Relaxed surfaces of Ga2Al3O8 (C2/m)

Miller indices refer to the conventional cell with roughly a = 9.8 Å, b = 5.8 Å, c = 5.0 Å, beta = 111.5°. A slab's termination, or an adsorbate's site, needn't be the most stable one. Unless it was free, the lattice is the bulk crystal's, which may come from another functional.

A (111) slab with H added as an adsorbate (Al9Ga6HO24, net moment 2 μB), relaxed in RPBE with the first 24 atoms held:
40
Lattice="5.7536 0 0 1.3729 7.5515 0 0 0 22.6211" pbc="T T F"
O 4.561 4.038 5.847
O 1.276 3.978 5.907
Al 5.737 2.728 6.38
O 1.206 1.304 6.476
O 4.478 1.349 6.577
Al 5.69 0.052 7.155
O 5.995 6.087 7.243
Ga 2.821 1.664 7.415
Ga 4.36 5.099 7.398
O 2.746 6.178 7.448
Al 1.474 4.719 7.629
O 5.866 3.43 8.144
O 2.86 3.504 8.139
O 0.139 0.463 8.917
O 2.804 0.604 8.98
Al 2.892 6.816 9.354
O 4.217 5.347 9.499
Ga 5.859 2.206 9.584
O 1.641 5.298 9.617
Al 2.946 3.954 10.061
O 4.252 2.61 10.504
Ga 5.787 5.702 10.537
O 1.675 2.56 10.622
Al 3.001 1.092 10.767
O 3.088 7.313 11.139
O 5.756 7.44 11.203
O 3.052 4.422 11.95
O 5.774 4.469 12.016
Al 4.406 3.183 12.479
O 3.145 1.74 12.676
Ga 1.518 2.804 12.718
Ga 3.108 6.254 12.689
O 5.645 1.837 12.887
Al 4.617 0.311 12.952
O 1.452 6.573 13.542
Al 5.945 5.187 13.749
O 4.723 6.622 13.658
O 1.477 3.946 14.235
O 4.57 3.96 14.237
H 3.753 4.147 14.728
